Relaxed surfaces of IrAsS (Pbca)

Miller indices refer to the conventional cell with roughly a = 5.8 Å, b = 5.8 Å, c = 11.7 Å. A slab's termination, or an adsorbate's site, needn't be the most stable one. Unless it was free, the lattice is the bulk crystal's, which may come from another functional.

A (001) slab (8 As, 8 Ir and 8 S atoms), relaxed in r2SCAN+rVV10:
24
Lattice="5.8003 0 0 0 5.848 0 0 0 24.3217" pbc="T T F"
S 5.105 1.836 7.163
S 3.595 4.76 7.163
Ir 2.976 1.069 7.884
Ir 5.725 3.993 7.884
As 0.677 0.421 8.391
As 2.223 3.345 8.391
As 3.578 0.371 10.055
As 5.122 3.294 10.055
Ir 0.021 1.062 10.682
Ir 2.879 3.986 10.682
S 2.217 1.769 11.319
S 0.684 4.693 11.319
S 5.117 1.154 13.003
S 3.584 4.078 13.003
Ir 2.921 1.862 13.64
Ir 5.779 4.786 13.64
As 0.678 2.553 14.266
As 2.222 5.477 14.266
As 3.577 2.503 15.931
As 5.124 5.427 15.931
Ir 0.075 1.855 16.438
Ir 2.825 4.779 16.438
S 2.205 1.088 17.159
S 0.695 4.012 17.159
